Relaxed point defects in CuLiO2La2Se2 (P4/nmm)

Each is one defect in a periodic cell, named by the atoms that it adds and removes. Nearby atoms may have rearranged, and its site needn't be the most stable one. Unless it was free, the lattice is the bulk crystal's, which may come from another functional.

One O vacancy (Cu16La32Li16O31Se32, charge +2), loosely relaxed in r2SCAN:
127
Lattice="8.148 8.148 0 -8.148 8.148 0 0 0 17.8973" pbc="T T T"
Cu -0.97 1.018 0.029
Cu 1.02 3.023 0.013
Cu 3.055 5.104 0.009
Cu -7.126 7.161 0.012
Cu -3.057 7.163 0.012
Cu -1.066 9.166 0.028
Cu 3.056 9.165 0.017
Cu -3.057 11.171 0.013
Cu 3.054 13.23 0.008
Se -3.043 5.085 1.474
Se 1.005 5.101 1.476
Se -7.067 9.167 1.543
Se -3.117 9.167 1.543
Se 0.991 9.168 1.483
Se 5.12 9.166 1.484
Se -3.042 13.249 1.475
Se 1.005 13.232 1.475
La 3.057 3.23 2.985
La -5.09 6.959 2.989
La 3.056 7.169 3.126
La 3.056 11.163 3.126
La -1.015 3.036 3.166
La -1.025 7.149 3.169
La 7.134 7.149 3.168
La -1.027 11.185 3.171
O 3.055 5.103 4.335
O 3.056 13.23 4.334
O 1.138 2.947 4.382
O -3.054 3.061 4.383
O -1.018 5.092 4.382
O 1.017 7.126 4.38
O 5.094 7.125 4.381
O -7.01 7.241 4.382
O -3.175 7.243 4.383
O -1.007 9.167 4.434
O 3.054 9.166 4.385
O 7.122 9.167 4.436
O -3.178 11.091 4.385
O 1.017 11.208 4.38
O -1.018 13.241 4.382
La -3.07 5.1 5.593
La 1.033 5.091 5.596
La 5.078 5.088 5.592
La 1.051 9.166 5.624
La 5.058 9.165 5.62
La 1.033 13.245 5.594
La 0.851 1.018 5.734
La -2.879 9.166 5.735
Se -5.092 7.178 7.337
Se -5.093 11.155 7.337
Se -1.02 3.056 7.381
Se -1.017 7.128 7.382
Se 3.059 7.113 7.372
Se 7.127 7.13 7.381
Se -1.015 11.206 7.382
Se 3.054 11.221 7.371
Li 1.025 3.051 8.95
Li -5.093 5.109 8.928
Li 3.057 5.077 8.927
Li -7.123 7.134 8.949
Li 3.056 9.167 8.94
Li -3.06 11.2 8.949
Li -1.018 5.092 8.957
Li -3.061 7.134 8.95
Li 1.031 7.124 8.951
Li 5.081 7.126 8.953
Li -5.093 9.166 8.952
Li -1.005 9.167 8.97
Li 7.115 9.167 8.971
Li 1.031 11.208 8.953
Li 5.08 11.209 8.951
Li -1.018 13.242 8.956
Se 1.017 1.019 10.473
Se -3.063 5.101 10.469
Se 1.027 5.084 10.467
Se -3.055 9.167 10.473
Se 1.026 9.165 10.475
Se 5.085 9.168 10.476
Se -3.061 13.233 10.467
Se 1.025 13.249 10.467
La -1.016 3.058 12.286
La 3.055 3.057 12.288
La -5.093 7.128 12.288
La -1.015 7.128 12.284
La 3.053 7.128 12.289
La -1.017 11.202 12.286
La 3.053 11.205 12.289
La -1.016 15.276 12.287
O -1.019 1.019 13.507
O -3.054 3.056 13.508
O 1.018 3.057 13.508
O -5.091 5.092 13.51
O -1.02 5.093 13.512
O 3.057 5.092 13.51
O -3.053 7.127 13.507
O 1.017 7.129 13.509
O 5.094 7.129 13.508
O -5.092 9.166 13.508
O -1.021 9.165 13.51
O 3.057 9.166 13.508
O -3.054 11.204 13.508
O 1.016 11.203 13.51
O -1.019 13.239 13.511
O 1.018 15.276 13.508
La 1.02 1.019 14.727
La -3.056 5.091 14.733
La 1.02 5.093 14.727
La 5.092 5.093 14.73
La -3.059 9.165 14.732
La 1.019 9.165 14.726
La 5.092 9.166 14.728
La 1.019 13.24 14.727
Se -1.006 3.046 16.466
Se 3.055 3.064 16.458
Se -5.092 7.122 16.455
Se -1.03 7.138 16.467
Se 3.056 7.131 16.453
Se -1.033 11.194 16.463
Se 3.056 11.201 16.454
Se -1.003 15.285 16.464
Cu -1.017 5.091 17.879
Cu 1.021 7.149 17.881
Cu 5.093 7.149 17.879
Cu -5.091 9.166 17.875
Cu 1.018 11.185 17.878
Cu 5.093 11.183 17.881
Cu -1.017 13.239 17.878

One O vacancy (Cu16La32Li16O31Se32, charge +1, atomic moments summing to 0.4 μB), relaxed in r2SCAN:
127
Lattice="8.148 8.148 0 -8.148 8.148 0 0 0 17.8973" pbc="T T T"
Cu -0.97 1.02 0.025
Cu 1.018 3.023 0.007
Cu -1.017 5.089 -0.001
Cu 3.055 5.099 0.014
Cu -7.127 7.164 0.009
Cu -3.056 7.162 0.008
Cu -1.065 9.164 0.025
Cu 3.057 9.165 0.013
Cu -3.057 11.169 0.009
Cu -1.017 13.238 0
Cu 3.054 13.235 0.014
Se -3.049 5.094 1.47
Se 1.012 5.091 1.47
Se -7.088 9.168 1.526
Se -3.096 9.165 1.526
Se 1.002 9.167 1.469
Se 5.111 9.168 1.47
Se -3.05 13.238 1.47
Se 1.013 13.242 1.471
La 3.056 3.156 3.069
La -5.092 7.029 3.07
La 3.056 7.147 3.136
La 3.056 11.187 3.136
La -1.015 3.052 3.16
La -1.022 7.135 3.159
La 7.133 7.134 3.159
La -1.023 11.198 3.16
O -1.02 1.019 4.405
O 1.078 2.999 4.38
O -3.055 3.057 4.378
O -1.019 5.093 4.381
O 3.056 5.099 4.357
O 1.018 7.129 4.377
O 5.093 7.129 4.377
O -7.069 7.187 4.38
O -3.116 7.188 4.38
O -1.017 9.166 4.406
O 3.056 9.167 4.378
O -3.117 11.145 4.381
O 1.018 11.204 4.377
O -1.019 13.24 4.381
O 3.056 13.235 4.358
La -3.062 5.096 5.594
La 1.025 5.09 5.594
La 5.086 5.089 5.594
La 1.035 9.167 5.611
La 5.076 9.167 5.611
La 1.024 13.243 5.594
La 0.926 1.019 5.672
La -2.963 9.166 5.675
Se -1.017 3.056 7.384
Se -1.021 7.13 7.384
Se 3.056 7.123 7.382
Se -5.093 7.157 7.357
Se -5.091 11.176 7.356
Se -1.02 11.205 7.384
Se 3.054 11.211 7.382
Se -1.017 15.276 7.384
Li 1.023 3.053 8.943
Li -5.093 5.102 8.932
Li -1.018 5.093 8.946
Li 3.056 5.084 8.931
Li -7.125 7.132 8.944
Li -3.06 7.132 8.944
Li 1.023 7.128 8.946
Li 5.088 7.128 8.946
Li -5.092 9.167 8.943
Li 3.056 9.167 8.941
Li -3.06 11.201 8.945
Li 1.023 11.205 8.947
Li 5.088 11.206 8.946
Li -1.018 13.241 8.947
Li -1.013 9.167 8.953
Li 7.124 9.166 8.952
Se 1.019 1.019 10.479
Se -3.059 5.096 10.477
Se 1.022 5.089 10.477
Se 5.09 5.089 10.478
Se -3.056 9.167 10.48
Se 1.02 9.166 10.481
Se 5.091 9.167 10.481
Se 1.021 13.243 10.478
La -1.017 3.057 12.289
La 3.056 3.056 12.289
La -5.093 7.129 12.288
La -1.017 7.13 12.288
La 3.056 7.129 12.289
La 7.129 7.129 12.289
La -1.019 11.204 12.29
La 3.056 11.204 12.29
O -1.018 1.019 13.512
O -3.054 3.057 13.512
O 1.019 3.056 13.511
O -5.092 5.093 13.514
O -1.017 5.093 13.514
O 3.056 5.092 13.514
O -7.13 7.129 13.511
O -3.055 7.129 13.51
O 1.018 7.129 13.513
O 5.093 7.128 13.513
O -5.092 9.166 13.512
O -1.018 9.166 13.512
O 3.056 9.167 13.513
O -3.055 11.204 13.512
O 1.018 11.204 13.513
O -1.018 13.241 13.515
La 1.019 1.018 14.735
La -3.055 5.095 14.736
La 1.019 5.092 14.737
La 5.093 5.091 14.737
La -3.056 9.166 14.734
La 1.018 9.166 14.736
La 5.093 9.167 14.734
La 1.019 13.242 14.737
Se -1.01 3.049 16.449
Se 3.055 3.058 16.449
Se -5.092 7.128 16.448
Se 3.057 7.128 16.443
Se 3.056 11.204 16.444
Se -1.026 7.133 16.453
Se -1.028 11.196 16.453
Se -1.01 15.283 16.455
Cu 1.023 7.14 17.884
Cu 5.09 7.14 17.885
Cu -5.091 9.166 17.892
Cu 1.02 11.195 17.883
Cu 5.092 11.193 17.883

One Se vacancy (Cu16La32Li16O32Se31, charge +2), loosely relaxed in r2SCAN:
127
Lattice="8.148 8.148 0 -8.148 8.148 0 0 0 17.8973" pbc="T T T"
Cu -1.03 5.214 0.029
Cu 3.065 5.206 0.028
Cu -2.95 7.107 0.004
Cu 1.019 7.086 0.01
Cu 4.988 7.111 0.006
Cu -1.069 9.171 0.027
Cu 3.104 9.166 0.027
Cu -2.95 11.222 0.009
Cu 1.012 11.237 0.009
Cu 4.975 11.217 0.011
Cu -1.035 13.128 0.027
Cu 3.067 13.12 0.029
Se -3.056 5.09 1.488
Se 5.091 5.09 1.488
Se 1.018 9.163 1.455
Se 1.017 5.093 1.572
Se -3.052 9.16 1.582
Se 5.089 9.165 1.581
Se 1.018 13.233 1.571
La -1.072 3.106 3.223
La -5.038 7.073 3.228
La -1.011 7.132 3.234
La 3.052 7.131 3.228
La 7.076 7.074 3.227
La -1.014 11.194 3.229
La 3.049 11.193 3.229
La -5.037 11.255 3.219
O -1.006 1.017 4.341
O 1.02 3.039 4.344
O -7.13 7.139 4.336
O -5.106 9.166 4.342
O -5.083 5.09 4.449
O -1.027 5.086 4.449
O -3.057 7.116 4.448
O 1.021 7.123 4.435
O 5.095 7.115 4.449
O -1.022 9.164 4.439
O 3.06 9.163 4.439
O 1.018 11.206 4.441
O -1.028 13.239 4.448
O -3.053 3.062 4.45
O 3.067 5.086 4.451
O -3.059 11.211 4.452
La -7.133 9.156 5.599
La -3.055 5.093 5.706
La 1.018 5.084 5.657
La -3.066 9.159 5.656
La 1.018 9.16 5.675
La 5.104 9.16 5.657
La -3.052 13.241 5.711
La 1.018 13.255 5.655
Se -1.01 3.046 7.397
Se -5.099 7.136 7.399
Se -1.02 7.127 7.422
Se 3.058 7.127 7.422
Se -5.1 11.194 7.398
Se -1.02 11.204 7.422
Se 3.057 11.204 7.422
Se -1.011 15.282 7.4
Li -1.011 1.017 8.945
Li 1.018 3.047 8.948
Li -7.129 7.135 8.948
Li -5.1 9.165 8.946
Li -3.051 3.051 8.953
Li -5.096 5.096 8.951
Li -1.015 5.087 8.95
Li 3.052 5.087 8.95
Li -3.06 7.132 8.954
Li 1.019 7.126 8.957
Li 5.097 7.132 8.954
Li -1.021 9.166 8.954
Li 3.058 9.166 8.953
Li -3.06 11.199 8.954
Li 1.018 11.205 8.957
Li -1.015 13.244 8.951
Se 1.017 1.017 10.485
Se -3.056 5.091 10.473
Se 1.018 5.082 10.481
Se 5.092 5.092 10.474
Se -3.066 9.166 10.483
Se 1.019 9.167 10.474
Se 5.101 9.166 10.482
Se 1.018 13.249 10.482
La -1.021 7.123 12.228
La 3.057 7.124 12.232
La -1.023 11.209 12.232
La 3.057 11.211 12.231
La -1.014 3.05 12.253
La 3.048 3.051 12.255
La -5.099 7.132 12.254
La -1.013 15.281 12.253
O -1.016 1.018 13.494
O -3.056 3.058 13.48
O 1.016 3.05 13.493
O -5.091 5.094 13.483
O -1.022 5.091 13.481
O 3.056 5.091 13.481
O -7.13 7.135 13.495
O -3.056 7.128 13.479
O 1.017 7.129 13.457
O 5.092 7.128 13.479
O -5.098 9.165 13.493
O -1.021 9.165 13.456
O 3.056 9.167 13.455
O -3.058 11.205 13.479
O 1.017 11.204 13.456
O -1.022 13.242 13.482
La 1.017 1.02 14.716
La -3.057 5.093 14.691
La 1.018 5.11 14.661
La 5.09 5.093 14.689
La -3.04 9.167 14.663
La 1.018 9.167 14.667
La 5.073 9.167 14.663
La 1.017 13.223 14.661
Se 3.04 7.146 16.404
Se -0.999 7.152 16.406
Se -1.006 11.188 16.402
Se 3.035 11.184 16.404
Se -1.016 3.048 16.51
Se 3.047 3.046 16.511
Se -5.102 7.138 16.51
Se 7.137 7.14 16.511
Cu 1.014 3.609 17.636
Cu -4.531 9.167 17.649
Cu 6.568 9.17 17.647
Cu 1.018 14.719 17.639

One Se vacancy (Cu16La32Li16O32Se31, charge -2), loosely relaxed in r2SCAN:
127
Lattice="8.148 8.148 0 -8.148 8.148 0 0 0 17.8973" pbc="T T T"
Cu 1.014 7.034 0.013
Cu 1.023 11.291 0.012
Cu 7.108 9.14 0.294
Cu -5.081 9.183 0.284
Cu 1.002 2.183 0.839
Cu -7.123 7.994 0.842
Se 1.017 4.859 1.351
Se -3.056 5.092 1.446
Se 5.093 5.092 1.445
Se 1.014 9.164 1.432
Se 1.019 13.468 1.352
Se -2.895 9.161 1.481
Se 4.922 9.169 1.481
La -1.052 3.021 3.081
La -1.014 7.121 3.115
La 3.046 7.122 3.111
La -5.068 7.159 3.082
La 7.101 7.161 3.083
La -5.065 11.168 3.077
La -1.016 11.208 3.113
La 3.047 11.208 3.112
O 1.017 3.025 4.319
O -1.02 5.081 4.349
O 3.051 5.081 4.35
O -7.132 7.158 4.321
O 7.116 9.166 4.348
O 1.016 11.214 4.349
O -1.019 13.247 4.347
O -5.095 5.098 4.351
O -3.032 7.13 4.366
O 1.017 7.115 4.35
O 5.063 7.131 4.365
O -5.086 9.165 4.35
O -1 9.164 4.372
O 3.032 9.165 4.375
O -3.033 11.197 4.369
O 5.062 11.2 4.371
La 1.011 1.017 5.548
La 1.012 5.064 5.546
La 1.014 13.267 5.542
La -3.056 5.094 5.563
La 5.092 5.092 5.557
La -3.04 9.162 5.567
La 1.014 9.165 5.578
La 5.076 9.162 5.566
Se -1.018 3.05 7.384
Se -5.095 7.133 7.384
Se -1.018 7.127 7.39
Se 3.054 7.127 7.388
Se 7.13 7.13 7.385
Se -5.093 11.199 7.382
Se -1.019 11.205 7.389
Se 3.055 11.204 7.388
Li -1.018 1.017 8.934
Li -3.055 3.055 8.939
Li 1.018 3.053 8.937
Li -5.093 5.094 8.932
Li -1.018 5.089 8.933
Li 3.055 5.089 8.932
Li -7.13 7.129 8.938
Li -3.057 7.128 8.939
Li 1.018 7.124 8.935
Li 5.093 7.126 8.938
Li -5.093 9.166 8.934
Li -1.02 9.166 8.933
Li 3.056 9.165 8.933
Li -3.057 11.204 8.938
Li 1.018 11.207 8.935
Li -1.019 13.242 8.934
Se 1.019 1.018 10.478
Se -3.055 5.091 10.474
Se 1.02 5.087 10.475
Se 5.091 5.092 10.475
Se -3.059 9.167 10.475
Se 1.019 9.166 10.473
Se 5.095 9.164 10.474
Se 1.018 13.244 10.476
La -1.006 3.05 12.322
La 3.046 3.05 12.324
La -5.101 7.134 12.322
La -1.01 7.126 12.3
La 3.049 7.127 12.303
La -1.01 11.206 12.301
La 3.05 11.206 12.301
La -1.007 15.281 12.324
O -1.006 1.018 13.527
O 1.019 3.04 13.545
O -1.01 5.092 13.507
O 3.049 5.093 13.508
O -7.128 7.143 13.543
O -3.043 7.131 13.478
O 1.019 7.122 13.516
O 5.083 7.131 13.48
O -5.102 9.166 13.527
O -1.012 9.166 13.511
O 3.053 9.167 13.51
O -3.043 11.201 13.478
O 1.02 11.21 13.516
O 5.084 11.2 13.48
O -1.008 13.239 13.509
O 3.049 13.239 13.507
La 1.021 9.165 14.742
La -3.055 5.093 14.757
La 1.02 5.072 14.771
La -7.127 9.164 14.843
La -3.07 9.167 14.768
La 5.109 9.165 14.769
La -3.054 13.24 14.756
La 1.021 13.261 14.772
Se -1.081 3.037 16.405
Se -5.024 7.143 16.4
Se -0.994 7.126 16.417
Se 3.029 7.128 16.417
Se 7.061 7.134 16.408
Se -5.02 11.201 16.404
Se -0.991 11.203 16.415
Se 3.034 11.208 16.417
Cu -5.068 5.107 17.856
Cu -1.042 5.077 17.855
Cu 3.075 5.089 17.859
Cu -3.071 7.159 17.869
Cu 5.097 7.161 17.872
Cu -0.979 9.165 17.857
Cu 3.005 9.17 17.856
Cu -3.06 11.169 17.872
Cu 5.11 11.174 17.87
Cu -1.037 13.241 17.859

One Se vacancy (Cu16La32Li16O32Se31, charge -1, atomic moments summing to 0.5 μB), loosely relaxed in r2SCAN:
127
Lattice="8.148 8.148 0 -8.148 8.148 0 0 0 17.8973" pbc="T T T"
Cu 1.016 7.038 0.011
Cu 1.021 11.287 0.01
Cu -5.065 9.172 0.166
Cu 7.093 9.16 0.165
Cu 1.009 2.242 0.601
Cu -7.131 7.939 0.603
Se 1.017 4.894 1.367
Se 1.017 9.165 1.42
Se 1.018 13.436 1.367
Se -3.056 5.092 1.455
Se -2.966 9.166 1.487
Se 4.996 9.163 1.487
Se -3.056 13.238 1.453
La -1.042 3.039 3.089
La -5.075 7.14 3.091
La -1.016 7.119 3.118
La 3.051 7.119 3.117
La 7.107 7.141 3.092
La -5.072 11.187 3.086
La -1.016 11.209 3.118
La 3.05 11.21 3.116
O -1.018 1.017 4.328
O 1.018 3.029 4.314
O -1.019 5.079 4.348
O 1.018 7.116 4.346
O -7.131 7.153 4.314
O -5.096 9.165 4.33
O 1.017 11.212 4.348
O -1.019 13.248 4.348
O -5.095 5.1 4.351
O 3.053 5.079 4.35
O -3.043 7.127 4.36
O 5.075 7.128 4.361
O -1.007 9.164 4.36
O 3.04 9.165 4.362
O -3.043 11.201 4.362
O 5.075 11.202 4.362
La 1.015 1.015 5.556
La -3.056 5.093 5.57
La 1.014 5.072 5.556
La 5.093 5.092 5.569
La -3.049 9.162 5.564
La 1.015 9.163 5.577
La 5.086 9.163 5.563
La 1.014 13.26 5.554
Se -1.016 3.051 7.383
Se -5.095 7.131 7.383
Se -1.018 7.126 7.387
Se 3.055 7.127 7.387
Se 7.131 7.13 7.383
Se -5.093 11.201 7.382
Se -1.019 11.205 7.387
Se 3.054 11.206 7.387
Li -1.017 1.017 8.937
Li -3.055 3.055 8.941
Li 1.019 3.052 8.94
Li -5.094 5.093 8.938
Li -1.017 5.089 8.937
Li 3.054 5.09 8.937
Li -7.13 7.13 8.94
Li -3.056 7.129 8.941
Li 1.018 7.124 8.941
Li 5.093 7.128 8.941
Li -5.094 9.166 8.936
Li -1.019 9.165 8.936
Li 3.056 9.166 8.936
Li -3.056 11.203 8.941
Li 1.018 11.206 8.94
Li -1.018 13.241 8.938
Se -3.056 5.092 10.482
Se 1.019 5.085 10.486
Se 5.092 5.092 10.482
Se -7.129 9.165 10.486
Se -3.059 9.166 10.482
Se 1.019 9.165 10.479
Se 5.096 9.165 10.481
Se 1.018 13.245 10.485
La -1.013 3.05 12.32
La 3.05 3.052 12.322
La -5.098 7.132 12.32
La -1.011 7.128 12.307
La 3.05 7.129 12.309
La -1.013 11.203 12.307
La 3.051 11.203 12.308
La -1.011 15.28 12.321
O -1.011 1.017 13.53
O 1.018 3.046 13.541
O -1.014 5.09 13.527
O 3.052 5.091 13.527
O -7.129 7.137 13.541
O -3.049 7.127 13.504
O 1.018 7.12 13.529
O 5.087 7.127 13.505
O -5.099 9.166 13.53
O -1.016 9.165 13.522
O 3.054 9.166 13.522
O -3.049 11.204 13.505
O 1.019 11.212 13.528
O 5.087 11.204 13.506
O -1.013 13.241 13.528
O 3.052 13.241 13.526
La 1.019 9.166 14.75
La 1.019 1.018 14.816
La -3.056 5.093 14.767
La 1.02 5.072 14.777
La 5.093 5.092 14.767
La -3.071 9.166 14.769
La 5.107 9.165 14.769
La 1.02 13.259 14.778
Se -1.003 7.131 16.425
Se 3.038 7.131 16.425
Se -1.001 11.201 16.424
Se 3.042 11.202 16.425
Se -1.044 3.028 16.454
Se -5.066 7.156 16.453
Se 7.103 7.152 16.454
Se -5.063 11.179 16.453
Cu -5.066 5.092 17.872
Cu -1.045 5.093 17.872
Cu 3.079 5.098 17.872
Cu -3.056 7.145 17.87
Cu 5.088 7.147 17.869
Cu -1.018 9.167 17.875
Cu 3.046 9.169 17.875
Cu -3.05 11.181 17.869
Cu 5.093 11.186 17.871
Cu -1.042 13.233 17.872

One Se vacancy (Cu16La32Li16O32Se31, charge -3, atomic moments summing to 0.5 μB), loosely relaxed in r2SCAN:
127
Lattice="8.148 8.148 0 -8.148 8.148 0 0 0 17.8973" pbc="T T T"
Cu 1.014 6.986 0.093
Cu 1.023 11.331 0.102
Cu -5.096 9.177 0.24
Cu 7.126 9.154 0.248
Cu 1.01 2.179 0.874
Cu -7.127 8.02 0.903
Se 1.015 4.742 1.346
Se 1.02 13.593 1.338
Se -3.056 5.091 1.445
Se 5.091 5.09 1.444
Se 1.017 9.153 1.402
Se -2.903 9.161 1.469
Se 4.932 9.167 1.467
La -1.032 3.013 3.072
La -1.009 7.116 3.085
La 3.042 7.118 3.083
La -5.089 7.164 3.075
La 7.122 7.161 3.076
La -5.083 11.16 3.069
La -1.006 11.211 3.081
La 3.038 11.214 3.079
O -5.096 5.095 4.346
O -1.018 5.083 4.343
O 3.051 5.082 4.341
O 1.017 7.116 4.33
O 1.016 11.211 4.331
O -1.018 13.24 4.346
O 1.018 3.029 4.361
O -7.132 7.15 4.369
O -3.028 7.133 4.359
O 5.059 7.134 4.358
O -5.087 9.165 4.357
O -0.997 9.164 4.358
O 3.03 9.166 4.357
O 7.12 9.164 4.357
O -3.028 11.194 4.358
O 5.059 11.196 4.359
La -3.057 5.092 5.536
La 1.015 5.07 5.533
La 5.09 5.091 5.533
La -3.038 9.162 5.55
La 5.071 9.163 5.549
La 1.016 13.259 5.535
La 1.015 1.015 5.558
La 1.016 9.163 5.554
Se -1.019 3.053 7.388
Se -5.093 7.13 7.388
Se -1.017 7.128 7.39
Se 3.053 7.128 7.389
Se 7.128 7.13 7.389
Se -5.092 11.201 7.387
Se -1.017 11.204 7.389
Se 3.053 11.205 7.389
Li -3.055 3.056 8.937
Li 1.018 3.053 8.937
Li -5.092 5.095 8.932
Li -1.02 5.088 8.932
Li 3.057 5.089 8.931
Li -7.13 7.128 8.938
Li -3.057 7.128 8.938
Li 1.018 7.123 8.933
Li 5.093 7.127 8.938
Li -5.09 9.165 8.934
Li -1.021 9.166 8.93
Li 3.058 9.166 8.929
Li 7.127 9.165 8.934
Li -3.057 11.204 8.938
Li 1.018 11.208 8.934
Li -1.02 13.243 8.932
Se 1.018 1.017 10.481
Se -3.056 5.091 10.471
Se 1.02 5.084 10.474
Se 5.092 5.092 10.472
Se -3.059 9.167 10.477
Se 1.019 9.166 10.469
Se 5.095 9.165 10.476
Se 1.018 13.245 10.476
La -1.003 3.041 12.348
La 3.043 3.045 12.348
La -5.106 7.14 12.347
La -1.01 7.129 12.307
La 3.051 7.132 12.309
La -1.011 11.203 12.309
La 3.05 11.202 12.309
La -1.004 15.287 12.347
O -1.005 5.096 13.5
O 3.045 5.098 13.501
O -3.041 7.134 13.472
O 1.019 7.123 13.516
O 5.08 7.135 13.474
O -1.01 9.165 13.516
O 3.048 9.167 13.517
O -3.042 11.199 13.473
O 1.019 11.21 13.517
O 5.08 11.197 13.473
O -1.005 13.235 13.503
O 3.043 13.236 13.501
O -1.004 1.016 13.552
O 1.02 3.04 13.567
O -7.129 7.144 13.567
O -5.105 9.166 13.55
La -3.055 5.092 14.761
La 1.019 5.074 14.791
La 5.093 5.093 14.762
La -3.066 9.167 14.779
La 1.019 9.166 14.755
La 5.103 9.165 14.78
La 1.02 13.259 14.793
La -7.127 9.166 14.913
Se -1.117 3.071 16.369
Se -4.995 7.117 16.374
Se -0.985 7.124 16.414
Se 3.017 7.121 16.414
Se 7.033 7.111 16.38
Se -4.99 11.226 16.375
Se -0.98 11.21 16.413
Se 3.022 11.208 16.413
Cu -0.989 9.168 17.839
Cu 3.018 9.168 17.836
Cu -5.076 5.091 17.862
Cu -1.035 5.092 17.862
Cu 3.066 5.099 17.867
Cu -3.065 7.158 17.869
Cu 5.096 7.161 17.87
Cu -3.058 11.167 17.871
Cu 5.103 11.171 17.869
Cu -1.031 13.23 17.867

One Li vacancy (Cu16La32Li15O32Se32, charge -1), loosely relaxed in r2SCAN:
127
Lattice="8.148 8.148 0 -8.148 8.148 0 0 0 17.8973" pbc="T T T"
Cu -1.02 1.021 0.006
Cu -5.094 5.095 0.013
Cu -1.018 5.093 0.009
Cu 3.055 5.094 0.013
Cu -5.091 9.166 0.009
Cu -1.02 9.169 0.004
Cu 3.056 9.167 0.009
Cu -1.018 13.241 0.008
Se 1.016 1.021 1.464
Se -3.053 5.093 1.466
Se 1.016 5.097 1.468
Se 5.096 5.097 1.467
Se -3.053 9.169 1.465
Se 1.016 9.168 1.467
Se 5.094 9.169 1.468
Se 1.015 13.242 1.467
La -1.023 3.056 3.177
La 3.059 3.059 3.162
La -5.092 7.126 3.164
La -1.016 7.129 3.181
La 3.06 7.142 3.165
La 7.128 7.132 3.182
La -1.019 11.204 3.18
La 3.057 11.195 3.159
O -1.011 1.022 4.405
O 1.019 3.055 4.386
O -1.018 5.092 4.398
O 3.054 5.106 4.369
O -7.128 7.135 4.384
O -3.056 7.134 4.383
O 1.023 7.137 4.394
O 5.09 7.138 4.395
O -5.093 9.168 4.383
O -1.027 9.168 4.405
O 3.054 9.17 4.403
O -3.056 11.201 4.39
O 1.022 11.201 4.397
O 5.088 11.202 4.401
O -1.019 13.241 4.397
O 3.055 13.227 4.372
La -3.062 5.108 5.622
La 1.025 5.091 5.624
La 5.083 5.091 5.618
La -7.112 9.166 5.642
La -3.073 9.162 5.64
La 1.005 9.167 5.626
La 5.101 9.165 5.623
La 1.024 13.254 5.622
Se 3.059 3.107 7.317
Se -5.09 7.078 7.315
Se -1.009 3.046 7.42
Se -1.031 7.144 7.423
Se 7.141 7.144 7.418
Se 3.057 7.151 7.4
Se -1.034 11.192 7.418
Se 3.056 11.187 7.399
Li 1.135 2.942 8.948
Li -3.056 3.057 8.95
Li -5.092 5.104 8.905
Li -1.019 5.095 8.945
Li 3.056 5.085 8.903
Li 1.018 7.132 8.947
Li 5.094 7.13 8.948
Li -7.012 7.246 8.946
Li -3.171 7.247 8.948
Li 3.055 9.168 8.946
Li 1.017 11.206 8.948
Li -1.018 13.242 8.945
Li -1.008 1.02 8.987
Li -1.029 9.169 8.987
Li -3.171 11.09 8.95
Se -3.067 5.106 10.473
Se 1.03 5.084 10.469
Se 5.079 5.082 10.474
Se 1.037 9.168 10.494
Se 5.074 9.167 10.494
Se 1.034 13.255 10.475
Se 0.967 1.017 10.575
Se -3.002 9.167 10.579
La -1.009 3.049 12.274
La -1.025 7.138 12.268
La 3.054 7.123 12.272
La 7.139 7.14 12.271
La -5.094 7.152 12.251
La -5.095 11.183 12.261
La -1.025 11.198 12.273
La 3.056 11.213 12.27
O 1.019 3.057 13.508
O -5.092 5.103 13.485
O -1.021 5.096 13.497
O 3.056 5.087 13.488
O -7.127 7.13 13.507
O -3.058 7.131 13.505
O 1.021 7.135 13.495
O 5.088 7.135 13.494
O -5.092 9.164 13.516
O -1.006 9.167 13.523
O 3.056 9.168 13.492
O 7.116 9.167 13.525
O -3.056 11.204 13.505
O 1.024 11.201 13.493
O 5.087 11.203 13.495
O -1.018 13.243 13.496
La 1.015 1.021 14.727
La -3.058 5.091 14.715
La 1.019 5.096 14.709
La 5.091 5.095 14.71
La -3.053 9.17 14.729
La 1.03 9.169 14.729
La 5.08 9.17 14.729
La 1.02 13.236 14.711
Se -1.019 3.06 16.428
Se 3.056 3.06 16.431
Se -5.091 7.128 16.43
Se -1.015 7.129 16.429
Se 3.057 7.129 16.428
Se 7.128 7.129 16.429
Se -1.016 11.208 16.427
Se 3.056 11.207 16.43
Cu -3.053 3.058 17.886
Cu 1.016 3.062 17.886
Cu -7.13 7.13 17.885
Cu -3.053 7.131 17.885
Cu 1.02 7.13 17.886
Cu 5.094 7.133 17.886
Cu -3.051 11.207 17.886
Cu 1.017 11.208 17.886
